Relaxed structures: Al0.0625Ga0.9375As0.5625Sb0.4375/In0.5625Al0.1875Ga0.25As on InP(001)

Each layer is strained to the substrate's lattice, and an alloy is one quasirandom cell.

A superlattice of the two layers (Al6As39Ga27In15Sb9), relaxed in r2SCAN:
96
Lattice="8.3226 0 0 0 8.3226 0 0 0 35.1828" pbc="T T T"
Ga 4.182 0.044 0.839
Al 8.305 0.021 0.828
Ga 4.263 4.112 0.809
Ga 8.216 4.147 0.823
As 2.088 0.043 2.186
As 6.239 0.015 2.217
Sb 2.09 4.132 2.257
As 6.228 4.143 2.285
Ga 6.171 6.273 3.594
Ga 2.168 6.37 3.624
Ga 2.084 1.965 3.723
Ga 6.238 2.042 3.658
As 4.173 6.299 5.045
As 4.173 2.032 5.058
As 8.311 2.011 5.066
Sb 0.003 6.282 5.101
Ga 4.161 4.164 6.334
Ga 0.004 4.029 6.447
Ga 4.174 0.009 6.513
Ga 8.312 0.104 6.624
As 6.209 0.043 7.943
As 2.114 0.043 7.951
Sb 2.118 4.129 7.955
Sb 6.209 4.131 7.954
Ga 6.242 6.366 9.347
Ga 2.08 6.349 9.367
Ga 2.19 1.983 9.482
Ga 6.138 1.966 9.464
As 4.178 2.008 10.938
Sb 4.175 6.285 10.922
Sb 8.307 6.315 10.94
Sb 8.312 2.013 10.951
Ga 4.241 4.046 12.312
Ga 8.215 4.165 12.417
Ga 4.164 0.086 12.477
Al 0.004 0.001 12.647
Sb 2.106 4.143 13.832
As 6.191 4.127 13.822
As 2.146 0.026 13.938
As 6.181 0.022 13.915
Ga 6.112 6.212 15.205
Ga 6.214 2.099 15.293
Ga 2.232 6.305 15.318
Ga 2.1 2.028 15.379
As 8.299 2.064 16.646
Sb 8.297 6.251 16.649
As 4.178 2.152 16.729
As 4.21 6.163 16.773
Ga 4.178 4.126 18.206
In 4.204 0.022 18.269
In 8.271 0.092 18.345
In 8.305 4.064 18.312
As 2.213 4.14 19.687
As 2.097 0.011 19.813
As 6.106 4.043 19.757
As 6.214 0.119 19.936
In 2.145 2.116 21.347
Al 6.183 2.134 21.322
In 2.129 6.198 21.309
In 6.202 6.192 21.274
As 8.211 2.2 22.723
As 8.306 6.139 22.803
As 4.284 2.086 22.884
As 4.188 6.244 22.929
In 8.256 0.024 24.23
Ga 8.266 4.153 24.22
Al 4.213 0.009 24.258
Ga 4.21 4.159 24.252
As 2.072 4.152 25.493
As 2.178 0.009 25.597
As 6.241 4.159 25.693
As 6.126 -0.001 25.803
In 2.12 2.12 27.114
Al 6.21 2.112 27.121
In 2.116 6.202 27.113
Ga 6.208 6.203 27.124
As 8.226 2.087 28.495
As 8.219 6.238 28.519
As 4.265 2.2 28.622
As 4.269 6.132 28.647
In 4.207 0.018 30.087
In 8.271 0.013 30.072
Ga 4.225 4.149 30.122
In 8.269 4.15 30.088
As 2.172 4.168 31.49
As 2.072 8.314 31.583
As 6.246 0.103 31.707
As 6.158 4.072 31.659
In 2.081 2.11 33.109
Al 6.237 2.087 33.125
In 2.103 6.211 33.132
In 6.226 6.245 33.137
As 4.263 2.072 34.588
As 8.216 2.091 34.603
As 4.173 6.245 34.731
As 8.316 6.241 34.697
